Relaxed structures from a DFT study of the aqueous equilibrium [Ge(HO2)2(OH)4]²⁻ + H2O2 ⇌ [Ge(HO2)3(OH)3]²⁻ + H2O; ligand, in any protonation state: peroxide

They can include metastable forms and fragments. Learned potentials proposed many of the starting structures.

A dissolved species (1 Ge, 6 H and 9 O atoms, charge -2, singlet), relaxed in B3LYP-D4 in a continuum of water:
16
pbc="F F F"
Ge -0.073 0.01 0.012
O -2.374 1.669 -0.151
O -1.992 0.272 0.062
O -0.194 -0.106 1.953
O 1.113 -0.216 2.605
O -0.733 -2.444 -1.295
O -0.509 -1.887 0.041
O 0.217 1.882 0.056
O -0.114 0.01 -1.882
O 1.797 -0.331 0.1
H -1.488 2.114 -0.084
H 1.705 -0.311 1.811
H -0.529 -1.649 -1.859
H 0.437 2.143 0.963
H 0.79 0.108 -2.216
H 1.948 -1.264 -0.116

A dissolved species (1 Ge, 6 H and 9 O atoms, charge -2, singlet), relaxed in B3LYP-D4 in a continuum of water:
16
pbc="F F F"
Ge -0.287 0.162 -0.019
O 1.383 -2.072 -0.504
O 0.247 -1.381 -1.109
O 2.346 1.123 -0.631
O 1.632 0.388 0.411
O -2.819 -1.01 0.426
O -2.115 -0.156 -0.532
O -0.427 -0.96 1.504
O -0.083 1.189 -1.6
O -0.792 1.654 1.001
H 1.869 -1.306 -0.106
H 1.597 1.343 -1.249
H -2.088 -1.22 1.067
H 0.03 -1.796 1.318
H -0.481 2.058 -1.443
H -0.011 1.984 1.468

A dissolved species (1 Ge, 6 H and 9 O atoms, charge -2, singlet), relaxed in B3LYP-D4 in a continuum of water:
16
pbc="F F F"
Ge -0.2 -0.081 0.093
O 1.243 -2.482 -0.1
O 0.118 -1.806 -0.741
O 2.494 0.561 -0.742
O 1.752 0.055 0.412
O -2.832 0.751 -0.466
O -2.061 -0.477 -0.285
O -0.265 -0.808 1.823
O 0.075 0.727 -1.611
O -0.668 1.617 0.783
H 1.804 -1.703 0.151
H 1.733 0.774 -1.353
H -2.297 1.387 0.072
H 0.084 -1.712 1.806
H -0.252 1.638 -1.589
H -0.728 1.558 1.748

A dissolved species (1 Ge, 6 H and 9 O atoms, charge -2, singlet), relaxed in B3LYP-D4 in a continuum of water:
16
pbc="F F F"
Ge -0.121 0.448 -0.209
O -0.813 0.711 2.561
O -0.774 1.468 1.311
O 2.702 0.005 -0.079
O 1.648 0.83 0.515
O -2.182 -1.351 -0.932
O -1.919 0.082 -0.836
O -0.226 2.044 -1.172
O -0.301 -1.161 0.852
O 0.705 -0.478 -1.649
H -0.638 -0.208 2.223
H 2.215 -0.362 -0.866
H -1.606 -1.691 -0.202
H 0.349 2.702 -0.756
H 0.542 -1.635 0.9
H 0.42 -1.404 -1.662

A dissolved species (1 Ge, 6 H and 9 O atoms, charge -2, singlet), relaxed in B3LYP-D4 in a continuum of water:
16
pbc="F F F"
Ge 0.21 0.202 0.335
O 0.437 1.647 -0.949
O 1.632 1.496 -1.78
O -1.442 1.125 0.797
O -2.59 0.743 -0.026
O -0.77 -0.693 -1.159
O -1.088 -2.089 -0.867
O -0.195 -1.284 1.435
O 1.025 1.137 1.724
O 1.836 -0.587 -0.226
H -2.149 0.127 -0.675
H -0.87 -2.119 0.105
H -0.93 -1.042 2.017
H 1.222 2.035 1.421
H 1.649 -1.368 -0.768
H 2.023 0.67 -1.387

A dissolved species (1 Ge, 6 H and 9 O atoms, charge -2, singlet), relaxed in B3LYP-D4 in a continuum of water:
16
pbc="F F F"
Ge -0.131 0.127 0.49
O 1.137 -1.019 -0.538
O 2.313 -0.289 -1.006
O -0.944 -1.562 0.982
O -2.156 -1.874 0.224
O -1.272 0.136 -1.139
O -0.643 -0.456 -2.317
O 0.896 0.008 2.045
O -1.495 1.088 1.313
O 0.786 1.648 -0.195
H -2.103 -1.181 -0.49
H 0.156 -0.877 -1.894
H 1.701 -0.495 1.852
H -1.478 2.002 0.993
H 2.004 0.647 -0.859
H 1.231 2.097 0.539

A dissolved species (1 Ge, 6 H and 9 O atoms, charge -2, singlet), relaxed in B3LYP-D4 in a continuum of water:
16
pbc="F F F"
Ge 0.213 0.132 -0.209
O 0.401 0.172 1.744
O -0.767 -0.368 2.444
O 1.378 2.699 -0.022
O 1.74 1.298 -0.237
O -1.334 -1.076 0
O -0.969 -2.479 -0.177
O -0.997 1.584 -0.035
O 0.083 0.124 -2.081
O 1.392 -1.355 -0.271
H -1.246 -0.806 1.691
H 0.386 2.636 0.013
H -1.418 1.733 -0.896
H -0.668 -0.43 -2.339
H 0.022 -2.405 -0.236
H 1.783 -1.46 0.61

A dissolved species (1 Ge, 6 H and 9 O atoms, charge -2, singlet), relaxed in B3LYP-D4 in a continuum of water:
16
pbc="F F F"
Ge 0.257 0.216 -0.249
O -1.006 1.695 -0.349
O -2.301 1.37 0.243
O 1.396 0.975 2.265
O 1.485 1.261 0.834
O 1.582 -1.193 -0.083
O 1.054 -2.512 -0.438
O 1.131 0.95 -1.732
O -0.658 -0.311 1.359
O -0.847 -0.96 -1.261
H -2.031 0.673 0.892
H 0.581 0.407 2.29
H 0.609 1.689 -2.078
H -0.735 -1.275 1.419
H 0.221 -2.247 -0.914
H -0.739 -0.739 -2.199

A dissolved species with 12 outer waters (1 Ge, 30 H and 21 O atoms, charge -2, singlet), relaxed in B3LYP-D4 in a continuum of water:
52
pbc="F F F"
Ge -0.036 0.574 0.496
O 0.745 -2.125 0.969
O 0.372 -1.233 -0.105
O 2.783 0.918 0.464
O 1.684 0.729 1.398
O -2.706 -0.356 0.45
O -1.788 0.441 -0.351
O -0.741 -0.129 2.104
O 0.723 1.128 -1.14
O -0.502 2.348 0.984
H 1.734 -2.057 0.953
H 2.289 1.103 -0.382
H -2.182 -0.448 1.299
H -0.313 -0.995 2.231
H 0.473 2.055 -1.32
H 0.16 2.697 1.605
O 0.83 -2.416 -2.494
H 0.629 -2.048 -1.597
H 0.695 -1.628 -3.069
O -4.663 1.435 1.211
H -5.264 0.968 1.811
H -4.016 0.75 0.917
O 4.194 -5.385 -1.966
H 3.959 -4.422 -1.998
H 5.06 -5.44 -2.396
O 3.421 -1.71 0.558
H 3.326 -0.725 0.5
H 4.093 -1.875 1.236
O -0.397 3.823 -1.259
H 0.268 4.518 -1.15
H -0.489 3.41 -0.359
O -2.698 3.043 2.431
H -1.941 2.792 1.842
H -3.45 2.511 2.087
O 3.52 -2.734 -2.034
H 2.563 -2.636 -2.268
H 3.573 -2.383 -1.117
O 1.441 2.652 3.354
H 0.606 2.329 3.76
H 1.671 1.947 2.704
O 0.308 0.077 -3.64
H -0.668 -0.02 -3.579
H 0.533 0.458 -2.755
O -1.056 1.558 4.219
H -1.713 2.147 3.79
H -0.913 0.871 3.521
O -2.911 -2.59 -1.269
H -2.781 -2.013 -2.046
H -2.845 -1.946 -0.533
O -2.347 -0.278 -2.892
H -2.151 0.039 -1.969
H -3.084 0.268 -3.203
